Computed properties of La2AlPtGe2 (Pc)

La2AlPtGe2 was built from LaNiGe (I41md; itself a constructed crystal) by replacing Ni by Al, then replacing 50% of the Al by Pt in an ordered pattern.

How was it computed?
Our DFT code relaxed the cell in r2SCAN, with our DFT code's soft PAW datasets, plane waves to 500 eV, Gaussian smearing of 0.1 eV. A copy was also relaxed with the hybrid HSE06 (our DFT code), PBEsol (our DFT code) and the machine-learned potential PET-OMAD-S.

Computing times, on virtual CPUs of a shared AMD EPYC server
Method | k-points | One run
r2SCAN (our DFT code) | 6×6×6 | 3.1 min on 2 CPUs
PBEsol (our DFT code) | 6×6×6 | 3 min on 1 CPU
LAK (VASP) | 6×6×6 | not given
HSE06 (our DFT code) | 6×6×6 | 1.7 min on 12 CPUs
PET-OMAD-S | n/a | under 1 s on 1 CPU
One run is the wall time to compute the 12-atom cell from scratch, at fixed geometry with those k-points, plus any analysis of its bands, orbitals and charges, which differs between methods.

HSE06 tends to make a metal's bands too wide and its moments too large, so a GGA is often nearer to measurement. The density of states is a broadened average over interpolated bands, and can be 20% or more from the value at the Fermi level itself.

Where are the atoms?
data_La2AlPtGe2
_symmetry_space_group_name_H-M 'Pc'
_symmetry_Int_Tables_number 7
_cell_length_a 6.136
_cell_length_b 6.128
_cell_length_c 8.072
_cell_angle_alpha 90
_cell_angle_beta 111.93
_cell_angle_gamma 90
loop_
_atom_site_label
_atom_site_fract_x
_atom_site_fract_y
_atom_site_fract_z
Pt1 0.4234 0.3724 0.328
Al1 0.8978 0.1124 0.8257
Ge1 0.0806 0.125 0.1593
Ge2 0.5864 0.6261 0.1609
La1 0.0092 0.3848 0.4983
La2 0.4861 0.1332 0.9946

What does the calculation predict?
Property | r2SCAN | HSE06 | PBEsol | PET-OMAD-S
Formation energy (eV/atom) | −0.986 | −1.020 | −0.893 | −0.908
Volume per atom (Å³) | 23.46 | 23.32 | 22.75 | 22.71
Bulk modulus (GPa) | n/a | n/a | n/a | 83
Density of states within 0.4 eV of E_F (states/eV per atom) | 0.55 | 0.46 | 0.60 | n/a

It has no band gap in r2SCAN. It has none in HSE06 either.

What is known of its stability?
At 0 K, r2SCAN finds no imaginary vibration at the zone centre. Its r2SCAN energy of mixing from LaAlGe and LaPtGe in the I41md structure is +22 meV/atom.